Relaxed point defects in BiScTe3 (R3m)

Each is one defect in a periodic cell, named by the atoms that it adds and removes. Nearby atoms may have rearranged, and its site needn't be the most stable one. Unless it was free, the lattice is the bulk crystal's, which may come from another functional.

One Te vacancy (Bi10Sc10Te29, charge +2), loosely relaxed in r2SCAN+rVV10:
49
Lattice="10.621 -3.6792 0 -4.2484 2.4528 -10.322 0 14.7169 0" pbc="T T T"
Bi -4.234 2.45 -10.299
Bi 4.278 2.45 -10.304
Bi -2.098 6.149 -10.318
Bi 2.13 6.152 -10.281
Bi 0.003 9.813 -10.311
Bi 0.069 2.386 -10.227
Bi 6.361 6.126 -10.248
Bi 4.24 9.87 -10.21
Bi -2.185 13.427 -10.216
Bi 2.139 13.473 -10.247
Te 6.399 1.202 -8.551
Te 2.162 1.193 -8.484
Te -0.042 4.888 -8.545
Te 4.219 4.874 -8.525
Te 6.324 8.533 -8.459
Te -2.133 8.563 -8.538
Te 2.088 8.562 -8.524
Te -0.013 12.227 -8.515
Te 4.25 12.279 -8.473
Te -2.144 15.957 -8.518
Te 4.304 -0.016 -5.483
Te 2.124 3.659 -5.503
Te 6.424 3.705 -5.52
Te -0.016 7.362 -5.505
Te 4.234 7.363 -5.524
Te 2.142 11.033 -5.539
Te -2.11 11.081 -5.521
Te 6.38 11.083 -5.492
Te 0.014 14.777 -5.506
Sc 4.321 2.466 -4.004
Sc 2.115 6.124 -3.985
Sc 6.365 6.19 -4.007
Sc 4.237 9.771 -3.988
Sc 8.502 9.822 -3.981
Sc 0.018 9.851 -4.014
Sc 2.104 13.449 -4.017
Sc 6.109 -1.388 -3.797
Sc 0.295 2.307 -3.81
Sc 8.504 2.766 -3.832
Te 8.509 -2.378 -2.307
Te 6.46 1.196 -2.327
Te -0.074 4.874 -2.326
Te 2.24 1.148 -2.162
Te 4.255 4.909 -2.233
Te 8.484 5.02 -2.166
Te 2.109 8.581 -2.216
Te 6.379 8.591 -2.203
Te -0.001 12.255 -2.217
Te 4.147 12.187 -2.144

One Te vacancy (Bi10Sc10Te29, charge -2), relaxed in r2SCAN+rVV10:
49
Lattice="10.621 -3.6792 0 -4.2484 2.4528 -10.322 0 14.7169 0" pbc="T T T"
Bi 4.169 2.175 -10.276
Bi -2.074 6.05 -10.297
Bi 2.132 6.039 -10.271
Bi 6.336 6.011 -10.287
Bi 0.065 2.172 -10.173
Bi 0.04 9.889 -10.245
Bi 4.203 9.897 -10.236
Bi -2.107 13.391 -10.237
Bi 6.346 13.432 -10.233
Bi 2.108 14.432 -10.028
Te 4.196 4.71 -8.553
Te -2.122 8.529 -8.553
Te 6.363 1.184 -8.538
Te 0.023 4.787 -8.526
Te 6.312 8.497 -8.542
Te 2.106 8.55 -8.519
Te 0.039 12.31 -8.536
Te 4.153 12.347 -8.531
Te -2.179 15.847 -8.497
Te 4.226 0.033 -5.516
Te -2.111 3.73 -5.526
Te 2.158 3.702 -5.544
Te 6.388 3.716 -5.461
Te 0.02 7.381 -5.478
Te 4.261 7.364 -5.485
Te -2.1 11.025 -5.493
Te 6.373 11.043 -5.479
Te 0.014 14.719 -5.537
Te 2.145 11.048 -5.432
Sc 6.385 -1.183 -4.029
Sc 0.038 2.462 -4.03
Sc 4.247 2.464 -3.967
Sc 8.507 2.468 -3.956
Sc 2.128 6.11 -3.968
Sc 8.504 9.785 -3.992
Sc 2.102 13.528 -3.971
Sc 6.387 6.178 -3.934
Sc -0.006 9.806 -3.945
Sc 4.277 9.774 -3.946
Te 8.509 -2.453 -2.299
Te 2.085 1.262 -2.259
Te 6.371 1.228 -2.215
Te 0.033 4.9 -2.242
Te 4.268 4.905 -2.19
Te 8.503 4.917 -2.171
Te 2.129 8.567 -2.181
Te 6.399 8.611 -2.195
Te 0.001 12.268 -2.194
Te 4.268 12.274 -2.231

One Te vacancy (Bi10Sc10Te29, charge -1, atomic moments summing to 0.7 μB), relaxed in r2SCAN+rVV10:
49
Lattice="10.621 -3.6792 0 -4.2484 2.4528 -10.322 0 14.7169 0" pbc="T T T"
Bi 4.142 2.232 -10.26
Bi -2.084 6.095 -10.296
Bi 2.128 6.068 -10.265
Bi 6.349 6.059 -10.272
Bi 0.048 9.889 -10.262
Bi 4.212 9.875 -10.259
Bi -2.13 13.446 -10.264
Bi 6.385 13.473 -10.263
Bi 0.129 2.229 -10.208
Bi 2.15 14.047 -10.193
Te 0.061 12.378 -8.555
Te 4.173 12.361 -8.554
Te 6.349 1.208 -8.548
Te 4.196 4.739 -8.548
Te 0.01 4.781 -8.543
Te 6.322 8.535 -8.528
Te -2.111 8.566 -8.543
Te 2.108 8.561 -8.515
Te -2.137 15.892 -8.525
Te 4.22 0.035 -5.5
Te -2.107 3.706 -5.485
Te 2.141 3.69 -5.512
Te 6.385 3.702 -5.452
Te 0.017 7.366 -5.47
Te 4.253 7.351 -5.484
Te -2.102 11.022 -5.496
Te 2.135 11.045 -5.457
Te 6.376 11.039 -5.498
Te 0.008 14.74 -5.502
Sc 6.359 -1.204 -4.019
Sc 0.04 2.472 -3.983
Sc 4.244 2.464 -3.961
Sc 8.505 2.464 -3.951
Sc 2.123 6.11 -3.952
Sc 4.266 9.778 -3.975
Sc 8.504 9.778 -4.007
Sc 2.098 13.513 -3.976
Sc 6.386 6.168 -3.94
Sc 0.001 9.8 -3.948
Te 8.467 -2.483 -2.246
Te 2.117 1.241 -2.203
Te 6.363 1.214 -2.202
Te 0.005 4.891 -2.184
Te 4.268 4.919 -2.176
Te 8.497 4.917 -2.165
Te 2.126 8.566 -2.179
Te 6.392 8.619 -2.193
Te -0.006 12.265 -2.196
Te 4.24 12.261 -2.23

One Te vacancy (Bi10Sc10Te29, charge -3, atomic moments summing to 0.6 μB), relaxed in r2SCAN+rVV10:
49
Lattice="10.621 -3.6792 0 -4.2484 2.4528 -10.322 0 14.7169 0" pbc="T T T"
Bi 0.044 9.92 -10.289
Bi 4.239 9.909 -10.297
Bi -2.025 13.409 -10.267
Bi 6.301 13.418 -10.298
Bi 0.138 2.235 -10.212
Bi 4.122 2.245 -10.217
Te 4.107 12.32 -8.691
Te 6.381 1.158 -8.566
Te -0.006 4.827 -8.592
Te 4.206 4.808 -8.58
Te -2.135 8.516 -8.61
Te 6.331 8.508 -8.593
Te 2.111 8.56 -8.575
Te 0.067 12.269 -8.601
Te -2.157 15.868 -8.566
Bi 2.127 0.772 -8.436
Te 2.118 3.621 -5.558
Te 4.286 -0.024 -5.505
Te -2.119 3.66 -5.53
Te 6.378 3.661 -5.508
Te 0.009 7.34 -5.519
Te 4.24 7.337 -5.518
Te -2.106 11.013 -5.516
Te 2.15 11.009 -5.502
Te 6.38 11.003 -5.497
Te 0.018 14.652 -5.507
Sc 6.406 -1.283 -3.969
Sc -0.023 2.379 -3.982
Sc 4.232 2.429 -3.991
Sc 8.499 2.416 -3.999
Sc 2.112 6.059 -4.018
Sc 6.373 6.14 -3.995
Sc -0.003 9.788 -4.002
Sc 4.278 9.774 -3.962
Sc 8.49 9.775 -3.974
Sc 2.174 13.446 -3.969
Te 2.115 1.205 -2.278
Te 0.019 4.869 -2.281
Te 8.495 -2.505 -2.248
Te 6.376 1.191 -2.237
Te 4.253 4.865 -2.246
Te 8.499 4.866 -2.248
Te 2.121 8.534 -2.244
Te 6.38 8.538 -2.245
Te -0.001 12.224 -2.235
Te 4.257 12.231 -2.241
Bi 2.134 3.609 -0.042
Bi 6.372 3.635 -0.009
Bi 10.6 3.611 -0.016

One Sc vacancy (Bi10Sc9Te30, charge -3), relaxed in r2SCAN+rVV10:
49
Lattice="10.621 -3.6792 0 -4.2484 2.4528 -10.322 0 14.7169 0" pbc="T T T"
Bi -0.009 2.42 -10.31
Bi 6.386 6.195 -10.251
Bi 0.033 9.804 -10.255
Bi -2.127 6.105 -10.247
Bi 4.274 9.793 -10.223
Te 4.215 4.874 -8.562
Te 2.109 1.212 -8.531
Te 6.335 1.191 -8.514
Te 0 4.862 -8.521
Te 2.108 8.546 -8.534
Te -2.148 8.567 -8.505
Te 6.351 8.573 -8.457
Te -0.016 12.263 -8.54
Te 4.233 12.266 -8.509
Te -2.128 15.909 -8.513
Te 4.213 0.051 -5.465
Te -2.056 3.742 -5.49
Te 2.147 3.718 -5.463
Te 6.393 3.686 -5.463
Te 0.034 7.396 -5.456
Te -2.104 11.025 -5.454
Te 2.151 11.063 -5.455
Te 4.263 7.347 -5.449
Te 6.382 11.041 -5.437
Te -0.018 14.745 -5.446
Sc 4.247 2.4 -3.987
Sc 8.516 2.397 -3.98
Sc -0.048 2.515 -3.995
Sc 2.133 6.142 -3.955
Sc 6.384 6.116 -3.952
Sc 4.324 9.844 -3.982
Sc 8.439 9.841 -3.981
Sc 2.173 13.552 -3.994
Sc 0.032 9.827 -3.943
Te 6.377 1.206 -2.182
Te 2.113 1.25 -2.187
Te 0.015 4.91 -2.17
Te 4.246 4.904 -2.19
Te 8.521 4.917 -2.191
Te 2.134 8.577 -2.193
Te 6.368 8.56 -2.164
Te -0.005 12.273 -2.2
Te 8.529 -2.484 -2.144
Te 4.212 12.245 -2.135
Bi 6.361 3.548 -0.087
Bi 10.563 -3.654 -0.03
Bi 8.484 -0.02 -0.018
Bi 2.19 11.119 -0.035
Bi 6.389 11.065 0

One Sc vacancy (Bi10Sc9Te30, charge -2, atomic moments summing to 0.6 μB), relaxed in r2SCAN+rVV10:
49
Lattice="10.621 -3.6792 0 -4.2484 2.4528 -10.322 0 14.7169 0" pbc="T T T"
Bi 0.008 2.41 -10.292
Bi 0.033 9.802 -10.256
Bi -2.125 6.114 -10.238
Bi 6.387 6.189 -10.234
Bi 4.271 9.787 -10.209
Te 2.124 1.192 -8.51
Te 6.338 1.184 -8.525
Te -0.014 4.85 -8.497
Te 4.213 4.868 -8.544
Te 2.1 8.539 -8.522
Te -2.144 8.573 -8.498
Te -0.014 12.268 -8.548
Te 4.239 12.27 -8.521
Te -2.133 15.911 -8.53
Te 6.351 8.572 -8.442
Te 4.209 0.063 -5.494
Te 2.144 3.713 -5.47
Te 6.395 3.691 -5.464
Te -2.001 3.788 -5.54
Te 4.256 7.345 -5.459
Te 0.03 7.379 -5.468
Te -2.105 11.021 -5.458
Te 2.144 11.051 -5.464
Te 6.383 11.055 -5.455
Te -0.01 14.746 -5.463
Sc 4.252 2.431 -3.974
Sc -0.032 2.482 -3.963
Sc 6.38 6.123 -3.955
Sc 4.332 9.841 -3.997
Sc 8.434 9.841 -3.998
Sc 2.169 13.528 -3.984
Sc 8.503 2.44 -3.934
Sc 2.133 6.142 -3.944
Sc 0.031 9.82 -3.949
Te 8.529 -2.463 -2.173
Te 2.131 1.243 -2.184
Te 6.377 1.203 -2.194
Te 0.016 4.908 -2.164
Te 4.241 4.908 -2.184
Te 8.503 4.912 -2.177
Te 2.12 8.576 -2.189
Te 6.366 8.565 -2.168
Te -0.024 12.266 -2.209
Te 4.191 12.246 -2.144
Bi 10.57 -3.649 -0.053
Bi 6.373 3.557 -0.06
Bi 8.488 -0.018 -0.004
Bi 2.173 11.105 -0.041
Bi 6.386 11.056 -0.002

One Bi vacancy (Bi9Sc10Te30, charge -3), relaxed in r2SCAN+rVV10:
49
Lattice="10.621 -3.6792 0 -4.2484 2.4528 -10.322 0 14.7169 0" pbc="T T T"
Bi 4.333 2.351 -10.258
Bi -2.223 6.021 -10.257
Bi 2.113 6.12 -10.306
Bi 6.37 6.161 -10.287
Bi -0.011 9.818 -10.282
Bi -0.094 2.399 -10.238
Bi 4.292 9.959 -10.236
Bi 2.26 13.45 -10.213
Bi -2.115 13.623 -10.244
Te 6.357 1.016 -8.678
Te 4.229 4.89 -8.554
Te -2.155 8.556 -8.552
Te 2.101 8.561 -8.553
Te 4.339 12.297 -8.554
Te -2.248 16.002 -8.628
Te 2.124 1.204 -8.522
Te -0.032 4.876 -8.526
Te 6.362 8.601 -8.526
Te -0.017 12.246 -8.538
Te 4.27 -0.013 -5.479
Te -2.098 3.696 -5.49
Te 2.122 3.699 -5.483
Te 6.36 3.69 -5.494
Te -0.004 7.385 -5.463
Te 4.259 7.382 -5.472
Te 2.139 11.05 -5.469
Te 6.394 11.037 -5.465
Te -2.135 11.063 -5.463
Te 0.016 14.721 -5.458
Sc 6.421 -1.229 -3.954
Sc 4.226 2.42 -3.952
Sc 8.461 2.463 -3.968
Sc 2.122 6.146 -3.967
Sc 6.365 6.11 -3.961
Sc 4.247 9.832 -3.957
Sc 0.008 2.436 -3.941
Sc 8.532 9.823 -3.919
Sc 0 9.867 -3.943
Sc 2.136 13.496 -3.935
Te 8.493 -2.439 -2.21
Te 2.132 1.229 -2.213
Te 6.369 1.233 -2.222
Te 0 4.917 -2.202
Te 4.248 4.913 -2.215
Te 8.492 4.896 -2.196
Te 2.123 8.578 -2.21
Te 6.374 8.582 -2.196
Te 0.007 12.262 -2.194
Te 4.254 12.264 -2.189

One interstitial Te atom (Bi10Sc10Te31, charge -2), loosely relaxed in r2SCAN+rVV10:
51
Lattice="10.621 -3.6792 0 -4.2484 2.4528 -10.322 0 14.7169 0" pbc="T T T"
Bi 4.374 10.175 -10.155
Te 2.167 1.245 -8.69
Te 4.206 4.88 -8.654
Te -0.042 12.319 -8.743
Te -0.062 4.833 -8.614
Te 2.093 8.494 -8.609
Te -2.122 8.578 -8.65
Te 6.371 1.583 -8.496
Te 6.361 8.616 -8.541
Te -1.817 15.79 -8.46
Te 3.313 11.913 -7.96
Bi 6.063 13.339 -7.805
Te 4.145 0.084 -5.552
Te 2.145 3.71 -5.588
Te -2.136 3.763 -5.624
Te -0.032 7.241 -5.593
Te -2.172 10.986 -5.606
Te 6.343 3.733 -5.463
Te 4.248 7.348 -5.531
Te 6.345 10.972 -5.525
Te 0.116 14.664 -5.524
Te 2.05 10.766 -5.292
Sc 6.311 -1.153 -4.103
Sc 0.022 2.452 -4.099
Sc 8.584 9.756 -4.081
Sc 4.188 2.502 -3.963
Sc 8.443 2.483 -4.002
Sc 2.11 6.123 -4.028
Sc 6.365 6.153 -4
Sc -0.166 9.598 -4.035
Sc 2.133 13.379 -3.97
Sc 4.25 9.726 -3.92
Te 8.418 -2.286 -2.602
Te 0.006 12.026 -2.543
Te 2.08 1.194 -2.297
Te 6.328 1.218 -2.294
Te -0.007 4.912 -2.294
Te 4.224 4.925 -2.259
Te 6.437 8.593 -2.27
Te 4.286 12.241 -2.265
Te 8.425 4.873 -2.207
Te 2.102 8.516 -2.214
Te 9.845 10.564 -0.257
Bi 4.22 -0.012 -0.1
Bi 8.549 -0.029 -0.112
Bi 2.122 3.632 -0.07
Bi 6.325 3.68 -0.004
Bi -0.004 7.422 -0.018
Bi 4.276 7.394 -0.01
Bi 6.785 11.036 -0.016
Bi 2.08 11.125 -0.045

One interstitial Te atom (Bi10Sc10Te31, charge -1, atomic moments summing to 0.7 μB), loosely relaxed in r2SCAN+rVV10:
51
Lattice="10.621 -3.6792 0 -4.2484 2.4528 -10.322 0 14.7169 0" pbc="T T T"
Bi 2.472 13.474 -10.302
Bi 4.377 10.052 -10.209
Te 2.176 1.237 -8.669
Te 4.201 4.878 -8.663
Te 2.08 8.482 -8.659
Te -0.045 12.3 -8.737
Te -0.054 4.84 -8.6
Te -2.129 8.608 -8.639
Te 6.374 8.595 -8.554
Te 6.381 1.576 -8.492
Te -1.781 15.757 -8.424
Te 3.407 11.749 -7.938
Bi 6.145 13.325 -7.783
Te 4.152 0.086 -5.562
Te -2.125 3.744 -5.611
Te 2.124 3.696 -5.582
Te -0.035 7.246 -5.625
Te 4.225 7.384 -5.561
Te -2.181 11.012 -5.616
Te 6.335 3.735 -5.477
Te 6.374 10.965 -5.525
Te 0.094 14.691 -5.491
Te 2.043 10.958 -5.327
Sc 6.31 -1.155 -4.095
Sc 0.012 2.457 -4.052
Sc -0.198 9.591 -4.091
Sc 4.189 2.511 -3.97
Sc 8.436 2.479 -4.014
Sc 2.104 6.127 -4.049
Sc 6.342 6.163 -4.024
Sc 8.583 9.756 -4.042
Sc 4.271 9.746 -3.946
Sc 2.159 13.526 -3.915
Te 0.047 11.993 -2.552
Te 8.376 -2.307 -2.543
Te 6.332 1.211 -2.301
Te -0.013 4.922 -2.29
Te 4.217 4.934 -2.274
Te 2.086 8.553 -2.284
Te 6.419 8.594 -2.271
Te 2.083 1.223 -2.248
Te 8.421 4.884 -2.243
Te 4.301 12.237 -2.243
Te 9.812 10.538 -0.206
Bi 4.222 -0.012 -0.075
Bi 8.554 -0.043 -0.105
Bi 6.312 3.646 -0.031
Bi 2.124 3.664 -0.037
Bi -0.015 7.404 -0.035
Bi 4.268 7.386 -0.042
Bi 2.086 11.113 -0.048

One interstitial Sc atom (Bi10Sc11Te30, charge +3), relaxed in r2SCAN+rVV10:
51
Lattice="10.621 -3.6792 0 -4.2484 2.4528 -10.322 0 14.7169 0" pbc="T T T"
Bi 6.306 -1.194 -10.291
Bi 6.38 6.037 -10.294
Bi -2.133 6.058 -10.262
Bi 2.16 6.149 -10.255
Bi -0.052 9.639 -10.284
Bi 4.181 9.864 -10.291
Bi 2.179 13.583 -10.296
Bi 4.281 2.499 -10.212
Te 6.355 8.558 -8.609
Te -0.01 12.23 -8.627
Te -2.112 15.931 -8.649
Te 2.108 1.248 -8.502
Te 6.358 1.181 -8.477
Te 0.004 4.868 -8.526
Te 4.248 4.912 -8.467
Te -2.172 8.5 -8.491
Te 2.101 8.566 -8.497
Te 4.209 12.265 -8.509
Sc -2.111 13.493 -6.977
Te 4.26 0.002 -5.506
Te -2.094 3.708 -5.501
Te 2.125 3.676 -5.51
Te 6.361 3.705 -5.483
Te 0.01 7.387 -5.524
Te 4.277 7.363 -5.511
Te 2.139 11.035 -5.506
Te 6.422 11.026 -5.417
Te -2.129 11.09 -5.422
Te -0.046 14.703 -5.414
Sc 6.407 -1.127 -3.982
Sc 4.233 2.439 -3.98
Sc 8.512 2.503 -3.992
Sc 2.126 6.123 -4.02
Sc 0.056 9.775 -3.96
Sc 4.186 9.753 -3.963
Sc 2.19 13.448 -3.959
Sc 0.015 2.534 -3.947
Sc 6.308 6.096 -3.924
Sc 8.473 9.796 -3.66
Te 8.501 -2.4 -2.157
Te 2.1 1.202 -2.227
Te 6.379 1.237 -2.197
Te -0.004 4.933 -2.201
Te 4.221 4.897 -2.179
Te 8.508 4.925 -2.209
Te 2.121 8.535 -2.209
Te 0.031 12.238 -2.188
Te 4.292 12.245 -2.247
Te 6.32 8.563 -2.131
Bi 2.164 11.016 -0.18
Bi 4.367 0.061 -0.036

One interstitial Sc atom (Bi10Sc11Te30, charge +2, atomic moments summing to 0.7 μB), relaxed in r2SCAN+rVV10:
51
Lattice="10.621 -3.6792 0 -4.2484 2.4528 -10.322 0 14.7169 0" pbc="T T T"
Bi 6.307 -1.199 -10.307
Bi -2.134 6.068 -10.263
Bi 2.16 6.151 -10.26
Bi -4.233 9.731 -10.296
Bi -0.042 9.68 -10.286
Bi 4.188 9.869 -10.308
Bi 2.165 13.575 -10.305
Bi 4.277 2.486 -10.224
Te 6.293 8.526 -8.571
Te 0.05 12.188 -8.565
Te -2.124 15.996 -8.597
Te 2.11 1.243 -8.508
Te 6.348 1.18 -8.488
Te 0.006 4.872 -8.532
Te 4.248 4.913 -8.486
Te -2.168 8.503 -8.499
Te 2.099 8.567 -8.512
Te 4.21 12.268 -8.521
Sc -2.117 13.48 -6.972
Te 4.261 0.002 -5.503
Te -2.098 3.705 -5.501
Te 2.135 3.693 -5.503
Te 6.362 3.697 -5.484
Te 0.015 7.379 -5.516
Te 4.267 7.364 -5.5
Te -2.125 11.022 -5.456
Te 2.141 11.032 -5.5
Te 6.38 11.049 -5.442
Te 0.003 14.732 -5.45
Sc 6.401 -1.149 -3.977
Sc 4.237 2.44 -3.981
Sc 0.016 2.522 -3.958
Sc 8.513 2.497 -3.993
Sc 2.125 6.135 -3.993
Sc 0.05 9.786 -3.953
Sc 4.203 9.761 -3.952
Sc 2.176 13.449 -3.96
Sc 6.318 6.11 -3.931
Sc 8.486 9.792 -3.801
Te 8.499 -2.422 -2.17
Te 2.102 1.203 -2.226
Te 6.379 1.235 -2.196
Te -0.007 4.927 -2.197
Te 4.225 4.894 -2.178
Te 8.505 4.919 -2.207
Te 2.125 8.559 -2.196
Te 0.034 12.234 -2.179
Te 4.277 12.241 -2.238
Te 6.336 8.565 -2.146
Bi 4.353 0.05 -0.032
Bi 2.155 11.035 -0.041

One interstitial Bi atom (Bi11Sc10Te30, charge +5), loosely relaxed in r2SCAN+rVV10:
51
Lattice="10.621 -3.6792 0 -4.2484 2.4528 -10.322 0 14.7169 0" pbc="T T T"
Bi 0.001 2.571 -10.311
Bi 1.963 6.049 -10.304
Bi 4.18 2.273 -10.235
Te 6.639 8.862 -8.742
Te 1.981 1.08 -8.565
Te -2.111 8.642 -8.597
Te -0.008 12.237 -8.607
Te 4.261 12.254 -8.552
Te -2.09 15.994 -8.59
Te 6.339 1.191 -8.528
Te -0.197 4.957 -8.541
Te 2.204 8.507 -8.531
Te 3.346 4.238 -7.965
Bi 4.561 6.841 -7.696
Te 4.266 0.048 -5.614
Te -2.073 3.757 -5.616
Te 6.392 3.769 -5.568
Te -2.164 11.077 -5.564
Te 6.496 11.13 -5.608
Te -0.018 14.73 -5.569
Te 0.058 7.365 -5.512
Te 2.139 11.041 -5.502
Te 2.174 3.575 -5.356
Te 4.147 7.418 -4.946
Sc 6.426 -1.099 -4.13
Sc -0.085 9.858 -4.06
Sc 2.146 13.565 -4.078
Sc -0.174 2.382 -3.985
Sc 4.438 2.373 -3.974
Sc 8.491 2.494 -4.043
Sc 8.53 9.813 -4.026
Sc 4.41 10.189 -4.043
Sc 6.547 6.048 -3.879
Sc 1.853 6.006 -3.84
Te 2.087 1.289 -2.33
Te 6.367 8.629 -2.269
Te 0.019 12.264 -2.262
Te 4.339 12.435 -2.294
Te 8.445 -2.398 -2.215
Te 6.438 1.206 -2.241
Te -0.148 4.846 -2.199
Te 8.55 4.885 -2.198
Te 2.142 8.463 -2.19
Te 4.346 4.809 -2.136
Bi 2.381 11.292 -0.169
Bi 4.217 7.413 -0.106
Bi 8.589 7.482 -0.09
Bi 0.2 7.557 -0.093
Bi 0.028 0.031 -0.004
Bi 2.016 3.723 -0.011
Bi 6.386 10.933 0.001

One interstitial Bi atom (Bi11Sc10Te30, charge +3), relaxed in r2SCAN+rVV10:
51
Lattice="10.621 -3.6792 0 -4.2484 2.4528 -10.322 0 14.7169 0" pbc="T T T"
Bi 6.345 6.01 -10.301
Bi -0.034 9.603 -10.295
Bi 2.22 13.57 -10.293
Bi 4.265 2.492 -10.188
Bi -2.145 6.067 -10.238
Bi 2.174 6.153 -10.239
Te 6.272 8.526 -8.699
Te 0.078 12.162 -8.707
Te -2.091 16.005 -8.74
Te 2.087 1.245 -8.514
Te 6.339 1.184 -8.47
Te 0.005 4.881 -8.53
Te 4.232 4.906 -8.452
Te -2.179 8.523 -8.49
Te 2.106 8.567 -8.494
Te 4.259 12.251 -8.525
Bi -2.119 13.486 -6.901
Te 4.259 -0.006 -5.521
Te -2.105 3.718 -5.533
Te 2.127 3.676 -5.535
Te 6.36 3.709 -5.51
Te 0.02 7.392 -5.536
Te 4.258 7.369 -5.508
Te 2.146 11.031 -5.489
Te -2.13 10.982 -5.322
Te 6.326 11.072 -5.332
Te 0.077 14.75 -5.343
Sc 6.408 -1.065 -3.964
Sc 4.237 2.434 -4.004
Sc 8.519 2.511 -4.016
Sc -0.011 2.584 -3.959
Sc 2.114 6.098 -4.027
Sc 6.242 6.071 -3.912
Sc 4.154 9.722 -3.925
Sc 0.104 9.75 -3.933
Sc 2.236 13.425 -3.925
Sc 8.48 9.807 -3.611
Te 8.499 -2.36 -2.172
Te 2.107 1.217 -2.24
Te 6.399 1.278 -2.212
Te 4.194 4.85 -2.188
Te -0.005 4.932 -2.216
Te 8.484 4.922 -2.229
Te 2.114 8.502 -2.175
Te 0.041 12.24 -2.164
Te 4.323 12.263 -2.215
Te 6.306 8.568 -2.136
Bi 2.175 11.004 -0.196
Bi 4.37 0.1 -0.072
Bi 10.567 -3.613 -0.006
Bi 8.4 7.406 -0.011

One interstitial Bi atom (Bi11Sc10Te30, charge +4, atomic moments summing to 0.6 μB), relaxed in r2SCAN+rVV10:
51
Lattice="10.621 -3.6792 0 -4.2484 2.4528 -10.322 0 14.7169 0" pbc="T T T"
Bi -4.216 2.476 -10.303
Bi 0.012 2.569 -10.281
Bi -2.21 6.16 -10.307
Bi 2.145 13.416 -10.319
Te 6.648 8.871 -8.749
Te 2.028 1.084 -8.56
Te 2.171 8.514 -8.567
Te -2.134 8.632 -8.583
Te -0.013 12.257 -8.602
Te -2.085 15.995 -8.569
Te 6.333 1.193 -8.53
Te -0.145 4.97 -8.529
Te 4.245 12.253 -8.542
Te 3.502 4.262 -8.198
Bi 4.545 6.894 -7.716
Te 4.264 0.054 -5.588
Te -2.063 3.745 -5.581
Te 6.356 3.744 -5.553
Te -2.16 11.056 -5.555
Te 6.472 11.105 -5.606
Te 0 14.75 -5.554
Te 0.047 7.366 -5.489
Te 2.138 11.044 -5.5
Te 2.105 3.635 -5.387
Te 4.137 7.408 -4.949
Sc 6.434 -1.123 -4.124
Sc 2.145 13.559 -4.058
Sc -0.097 2.405 -3.952
Sc 4.325 2.409 -3.97
Sc 8.472 2.49 -4.033
Sc 8.535 9.809 -4.039
Sc -0.069 9.854 -4.047
Sc 4.386 10.161 -4.019
Sc 6.521 6.041 -3.884
Sc 1.871 5.978 -3.83
Te 8.458 -2.465 -2.254
Te 6.406 1.204 -2.254
Te 6.374 8.609 -2.272
Te 0.02 12.26 -2.266
Te 4.345 12.423 -2.288
Te 2.106 1.245 -2.242
Te 4.288 4.836 -2.153
Te 8.537 4.889 -2.193
Te 2.146 8.514 -2.186
Te -0.159 4.876 -2.144
Bi 2.38 11.294 -0.16
Bi 4.199 7.432 -0.087
Bi 0.204 7.545 -0.1
Bi 8.574 7.489 -0.085
Bi 8.457 -0.221 -0.008
Bi 6.242 3.584 -0.036

One interstitial Bi atom (Bi11Sc10Te30, charge +2, atomic moments summing to 0.7 μB), relaxed in r2SCAN+rVV10:
51
Lattice="10.621 -3.6792 0 -4.2484 2.4528 -10.322 0 14.7169 0" pbc="T T T"
Bi 6.341 6.037 -10.303
Bi -0.019 9.642 -10.29
Bi 2.218 13.554 -10.317
Bi 4.26 2.487 -10.214
Bi -2.148 6.071 -10.242
Bi 2.166 6.153 -10.241
Te 6.288 8.547 -8.701
Te 0.063 12.185 -8.703
Te -2.107 15.986 -8.711
Te 2.102 1.235 -8.53
Te 6.329 1.182 -8.479
Te -0.002 4.881 -8.523
Te 4.233 4.904 -8.46
Te -2.178 8.525 -8.501
Te 2.114 8.572 -8.491
Te 4.249 12.253 -8.539
Bi -2.108 13.456 -6.724
Te 4.266 -0.001 -5.501
Te -2.101 3.716 -5.519
Te 2.136 3.687 -5.52
Te 6.357 3.691 -5.497
Te 0.027 7.375 -5.52
Te 4.261 7.364 -5.507
Te 2.126 11.034 -5.484
Te -2.131 10.838 -5.366
Te 6.223 11.142 -5.383
Te 0.192 14.825 -5.408
Sc 4.239 2.438 -3.992
Sc 8.517 2.499 -4.007
Sc 2.121 6.105 -4.011
Sc 6.409 -1.08 -3.947
Sc -0.003 2.574 -3.946
Sc 6.245 6.074 -3.904
Sc 4.162 9.734 -3.93
Sc 0.101 9.75 -3.917
Sc 2.227 13.435 -3.92
Sc 8.485 9.825 -3.744
Te 8.507 -2.38 -2.19
Te 2.113 1.218 -2.223
Te 6.393 1.278 -2.202
Te 4.196 4.849 -2.186
Te 0 4.933 -2.213
Te 8.482 4.907 -2.211
Te 2.12 8.511 -2.173
Te 6.314 8.57 -2.173
Te 0.027 12.245 -2.188
Te 4.309 12.262 -2.209
Bi 2.161 11.026 -0.161
Bi 4.34 0.084 -0.052
Bi 10.577 -3.628 -0.013
Bi 8.412 7.4 -0.027
